Relaxed surfaces of AcSrTiGaO6 (P42/mmc)

Miller indices refer to the conventional cell with roughly a = 5.5 Å, c = 7.8 Å. A slab's termination, or an adsorbate's site, needn't be the most stable one. Unless it was free, the lattice is the bulk crystal's, which may come from another functional.

A (102) slab (8 Ac, 8 Ga, 48 O, 8 Sr and 8 Ti atoms), relaxed in r2SCAN with the first 24 atoms held:
80
Lattice="5.5509 0 0 0 13.6063 0 0 0 28.6456" pbc="T T F"
O 1.358 5.702 12.697
O 4.192 5.702 12.697
O 1.373 12.517 12.689
O 4.178 12.517 12.689
O 2.775 1.149 13.498
Ac 0 1.156 13.508
Ti 0 4.558 13.508
Ac 0 7.959 13.508
O 2.775 7.966 13.518
Ga 0 11.361 13.508
O 1.358 3.414 14.319
O 4.192 3.414 14.319
O 1.373 10.205 14.327
O 4.178 10.205 14.327
Ga 2.775 2.293 15.113
O 0 5.688 15.103
Sr 2.775 5.695 15.113
Ti 2.775 9.096 15.113
O 0 12.505 15.122
Sr 2.775 12.498 15.113
O 1.358 1.172 15.906
O 4.192 1.172 15.906
O 1.373 7.988 15.898
O 4.178 7.988 15.898
O 2.712 5.617 7.604
O 3.605 12.428 7.899
Sr 2.832 0.95 8.632
Sr 2.77 7.816 8.701
O 0.297 0.819 8.833
Ti 2.806 4.454 8.878
O 5.493 7.67 8.897
Ga 2.781 11.214 8.859
O 1.278 10.221 9.239
O 4.235 3.378 9.301
O 1.37 3.495 9.469
O 4.032 10.037 9.594
Ga 0.048 2.173 10.092
Ti 5.542 8.998 10.144
Ac 5.455 12.461 10.153
O 2.874 5.673 10.286
Ac 0.028 5.662 10.388
O 2.59 12.447 10.36
O 4.145 1.103 11.044
O 1.475 7.945 11.061
O 4.3 7.877 11.236
O 1.388 1.223 11.258
Ti 2.725 0.011 11.888
Sr 2.793 3.307 11.933
O 5.5 3.461 11.925
Ga 2.807 6.846 11.913
O 0.062 10.179 11.91
Sr 2.756 10.193 11.91
Ac 0.009 10.313 16.644
Ti 5.536 0.009 16.675
Ac 5.55 3.469 16.669
Ga 0.01 6.805 16.66
O 2.816 3.425 16.791
O 2.729 10.195 16.795
O 1.339 5.643 17.519
O 4.24 12.418 17.469
O 1.339 12.503 17.539
O 4.203 5.715 17.578
Sr 2.791 7.939 18.14
Sr 2.743 1.135 18.193
O 5.48 1.173 18.315
O 0.073 7.963 18.356
Ti 2.79 4.617 18.476
Ga 2.751 11.437 18.48
O 1.385 3.474 19.218
O 4.247 3.593 19.287
O 4.09 10.148 19.253
O 1.316 10.341 19.332
Ga 0.002 2.376 19.809
O 2.668 5.929 19.767
Ti 5.533 9.167 19.755
O 2.959 12.793 19.781
Ac 0.068 5.821 19.879
Ac 5.412 12.732 19.968
O 5.519 7.955 21.031
O 0.018 1.164 21.076

A (102) slab (8 Ac, 8 Ga, 48 O, 8 Sr and 8 Ti atoms), relaxed in r2SCAN with the first 30 atoms held:
80
Lattice="5.5509 0 0 0 13.6063 0 0 0 29.4224" pbc="T T F"
O 1.373 3.44 12.68
O 4.178 3.44 12.68
O 1.358 10.231 12.689
O 4.192 10.231 12.689
Ga 0 2.284 13.499
Ac 0 5.685 13.499
O 2.775 5.678 13.489
Ti 0 9.087 13.499
Ac 0 12.488 13.499
O 2.775 12.495 13.509
O 1.373 1.127 14.319
O 4.178 1.127 14.319
O 1.358 7.943 14.31
O 4.192 7.943 14.31
Ti 2.775 0.019 15.104
O 0 3.428 15.114
Sr 2.775 3.421 15.104
Ga 2.775 6.822 15.104
O 0 10.217 15.094
Sr 2.775 10.224 15.104
O 1.358 5.702 15.898
O 4.192 5.702 15.898
O 1.373 12.517 15.889
O 4.178 12.517 15.889
O 2.775 1.149 16.699
Ac 0 1.156 16.709
Ti 0 4.558 16.709
Ac 0 7.959 16.709
O 2.775 7.966 16.718
Ga 0 11.361 16.709
O 2.069 10.124 7.517
O 3.482 10.124 7.517
O 0 12.197 8.811
Sr 2.775 12.676 8.754
Ti 2.775 8.891 8.914
O 1.341 1.043 9.547
O 4.21 1.043 9.547
O 1.323 7.961 9.477
O 4.227 7.961 9.477
Ti 0 13.538 10.087
O 2.775 10.154 10.219
Ac 0 3.103 10.334
Ac 0 10.286 10.3
O 2.775 3.399 10.351
Ga 0 6.878 10.392
O 1.314 5.685 11.101
O 4.237 5.685 11.101
O 1.369 12.382 11.14
O 4.182 12.382 11.14
Sr 2.775 1.132 11.747
Ti 2.775 4.513 11.713
O 0 1.13 11.926
Sr 2.775 7.802 11.949
Ga 2.775 11.365 11.916
O 0 7.976 11.956
O 1.347 3.42 17.571
O 4.204 3.42 17.571
O 1.368 10.202 17.593
O 4.182 10.202 17.593
Sr 2.775 5.63 18.194
Sr 2.775 12.507 18.164
Ga 2.775 2.302 18.321
O 0 5.642 18.374
Ti 2.775 8.98 18.365
O 0 12.43 18.417
O 1.362 1.126 19.097
O 4.188 1.126 19.097
O 1.343 7.991 19.094
O 4.208 7.991 19.094
Ac 0 10.325 19.736
Ac 0 3.418 19.83
O 2.775 3.387 19.985
Ga 0 6.829 20.013
O 2.775 10.284 19.954
Ti 0 0.122 20.081
O 1.372 12.575 20.856
O 4.179 12.575 20.856
Sr 2.775 1.213 21.243
Ga 2.775 11.497 21.348
O 0 1.467 21.367

A (100) slab (4 Ac, 4 Ga, 24 O, 4 Sr and 4 Ti atoms), relaxed in r2SCAN with the first 16 atoms held:
40
Lattice="5.5509 0 0 0 7.8665 0 0 0 26.9166" pbc="T T F"
Ga 0 0 12.049
O 0 1.979 12.049
Sr 2.775 1.967 12.049
Ti 0 3.933 12.049
O 0 5.888 12.049
Sr 2.775 5.9 12.049
O 1.373 0 13.466
O 4.178 0 13.466
O 1.358 3.933 13.451
O 4.192 3.933 13.451
Ti 2.775 0 14.824
Ac 0 1.967 14.824
O 2.775 1.955 14.824
Ga 2.775 3.933 14.824
Ac 0 5.9 14.824
O 2.775 5.912 14.824
O 4.432 3.933 8.148
O 1.05 0 8.193
O 2.763 1.926 9.169
Ac 5.476 2.001 9.231
O 2.763 5.941 9.169
Ac 5.476 5.865 9.231
Ti 2.506 0 9.308
Ga 2.942 3.933 9.295
O 4.326 0 10.33
O 1.263 3.933 10.307
O 1.529 0 10.804
O 4.078 3.933 10.794
O 4.299 0 15.968
O 1.246 3.933 15.974
O 1.474 0 16.292
O 4.104 3.933 16.254
O 0.047 1.999 17.53
O 0.047 5.868 17.53
Ga 5.352 0 17.587
Ti 0.35 3.933 17.575
Sr 2.881 1.918 17.658
Sr 2.881 5.948 17.658
O 1.753 3.933 18.609
O 3.907 0 18.675

A (210) slab (10 Ac, 10 Ga, 60 O, 10 Sr and 10 Ti atoms), relaxed in r2SCAN with the first 36 atoms held:
100
Lattice="7.8665 0 0 0 12.4121 0 0 0 28.2378" pbc="T T F"
Ga 0 3.724 12.244
O 1.979 3.724 12.244
Ti 3.933 3.724 12.244
O 5.888 3.724 12.244
Ac 1.967 9.93 12.244
Ac 5.9 9.93 12.244
O 0 11.766 12.845
O 0 5.586 12.897
O 3.933 5.566 12.891
O 3.933 11.759 12.865
Sr 1.967 1.241 13.485
Sr 5.9 1.241 13.485
Ti 0 7.447 13.485
O 1.955 7.447 13.485
Ga 3.933 7.447 13.485
O 5.912 7.447 13.485
O 0 3.129 14.126
O 3.933 3.136 14.106
O 0 9.309 14.073
O 3.933 9.329 14.08
Ac 1.967 4.965 14.726
Ac 5.9 4.965 14.726
Ga 0 11.171 14.726
O 1.979 11.171 14.726
Ti 3.933 11.171 14.726
O 5.888 11.171 14.726
O 0 6.801 15.327
O 3.933 6.794 15.347
O 0 0.621 15.38
O 3.933 0.601 15.373
Ti 0 2.482 15.968
O 1.955 2.482 15.968
Ga 3.933 2.482 15.968
O 5.912 2.482 15.968
Sr 1.967 8.688 15.968
Sr 5.9 8.688 15.968
O 3.933 9.697 8.03
O 0 3.208 8.17
O 2.11 4.799 8.482
O 5.756 4.799 8.482
Ti 0 4.956 8.643
Ga 3.933 5.185 8.721
Sr 2.108 11.185 8.78
Sr 5.758 11.185 8.78
O 0 0.51 9.126
O 3.933 0.791 9.125
O 0 6.832 9.083
O 3.933 6.892 9.303
Ti 3.933 8.746 9.531
Ac 1.92 2.477 9.701
Ac 5.946 2.477 9.701
Ga 0 8.57 9.819
O 1.923 8.845 9.787
O 5.943 8.845 9.787
O 3.933 4.142 10.333
O 0 10.539 10.322
O 0 4.494 10.41
O 3.933 10.611 10.482
Sr 1.989 6.349 10.946
Sr 5.877 6.349 10.946
Ti 0 12.41 10.917
O 1.944 0.035 11.023
O 5.923 0.035 11.023
Ga 3.933 0.077 11.005
O 0 1.933 11.474
O 3.933 1.873 11.719
O 0 8.067 11.665
O 3.933 8.166 11.67
O 0 4.35 16.575
O 3.933 10.57 16.586
O 3.933 4.342 16.68
O 0 10.578 16.657
Ga 0 6.171 17.18
O 1.991 6.228 17.234
O 5.875 6.228 17.234
Ac 1.96 12.344 17.21
Ac 5.906 12.344 17.21
Ti 3.933 6.155 17.252
O 3.933 1.792 17.83
O 0 1.923 17.845
O 0 8.036 17.775
O 3.933 8.107 18.048
Ga 3.933 10.032 18.382
Sr 2.025 3.688 18.488
Sr 5.841 3.688 18.488
O 1.981 9.783 18.52
O 5.885 9.783 18.52
Ti 0 9.916 18.647
O 0 11.741 19
O 3.933 11.811 19.016
O 3.933 5.769 19.11
O 0 5.691 19.172
Ac 1.859 7.404 19.463
Ac 6.007 7.404 19.463
Ga 0 1.08 19.55
Ti 3.933 1.377 19.64
O 1.837 1.366 19.739
O 6.029 1.366 19.739
O 3.933 3.02 20.157
O 0 8.872 20.204

A (211) slab (10 Ac, 10 Ga, 60 O, 10 Sr and 10 Ti atoms), relaxed in r2SCAN with the first 40 atoms held:
100
Lattice="9.6278 0 0 -3.2271 10.6345 0 0 0 28.8415" pbc="T T F"
O 2.431 0.733 12.606
O 7.219 0.695 12.612
O 1.617 3.373 12.635
Sr 6.421 3.379 12.631
O 5.631 6.065 12.631
O 0.003 8.69 12.635
Ac 4.807 8.696 12.631
O 0.792 6.043 12.662
Ti 3.214 2.412 13.223
Ti 1.6 7.729 13.223
Sr 0.007 1.445 13.815
O 4.811 1.451 13.811
O -0.792 4.129 13.834
O 3.997 4.09 13.839
Ac -1.607 6.762 13.815
O 3.197 6.768 13.811
O -2.431 9.393 13.815
O 2.409 9.415 13.784
Ga 6.427 0.478 14.407
Ga 4.814 5.795 14.407
O 2.431 2.197 14.998
O 7.219 2.174 15.03
Ac 1.607 4.828 14.998
O 6.431 4.822 15.002
O 0.792 7.461 14.98
O 5.631 7.499 14.974
Sr -0.007 10.145 14.998
O 4.817 10.139 15.002
Ti 8.028 3.86 15.59
Ti 6.414 9.178 15.59
O 0.797 0.222 16.207
O 5.636 0.26 16.201
O -0.003 2.899 16.178
Ac 4.821 2.893 16.182
O -0.792 5.547 16.151
O 3.997 5.524 16.182
O -1.617 8.217 16.178
Sr 3.207 8.211 16.182
Ga 1.614 1.926 16.774
Ga 0 7.243 16.774
O 0.754 3.29 8.22
O 0.123 5.774 8.164
Ti 1.598 4.897 8.61
O 3.317 3.505 8.978
Ac 8.178 4.093 9.001
O 2.552 6.643 8.975
O 8.994 0.91 9.108
O 7.315 6.644 9.173
Sr 6.604 9.129 9.295
Ga 4.855 3.087 9.819
Ga 3.324 8.036 9.805
O 6.32 1.933 9.985
Ac 1.564 1.937 10.136
O 3.732 9.842 10.104
O -0.77 10.008 10.21
O 5.742 4.618 10.268
Sr -0.007 7.231 10.276
O 1.082 4.674 10.382
O 4.957 7.431 10.362
Ti 8.007 0.919 10.573
Ti 6.489 6.315 10.742
O -0.775 2.667 11.156
O 4.038 2.542 11.443
O -1.506 5.296 11.358
O 2.322 8.001 11.414
O 6.274 10.527 11.433
Sr 3.282 5.332 11.506
O -2.343 7.946 11.529
Ac 1.591 10.626 11.517
Ga 0.03 4.344 12.034
Ga -1.59 9.683 12.003
Sr 6.406 6.291 17.242
O 0.814 8.934 17.269
Ac 7.984 0.93 17.361
O 7.198 3.662 17.357
O 1.732 6.348 17.353
O 5.675 8.856 17.364
O 3.122 0.914 17.459
O 2.495 3.603 17.453
Ti 1.504 10.585 18.043
Ti 3.283 5.293 18.17
O 0.583 1.656 18.45
O 5.489 1.669 18.493
O 3.118 9.561 18.461
Sr 0.067 4.317 18.605
Ac -1.619 9.715 18.638
O -0.695 7.07 18.656
O 4.938 4.327 18.773
O 4.122 7.056 18.785
Ga 6.39 3.193 19.013
Ga 4.706 8.791 18.974
Ac 1.534 7.676 19.497
O 2.278 5.229 19.635
O 0.72 10.047 19.616
O 5.633 10.139 19.725
Sr 3.011 2.413 19.812
O 7.891 2.534 19.759
Ti 0.078 1.564 20.28
O 1.522 0.57 20.647
O 0.777 3.096 20.702
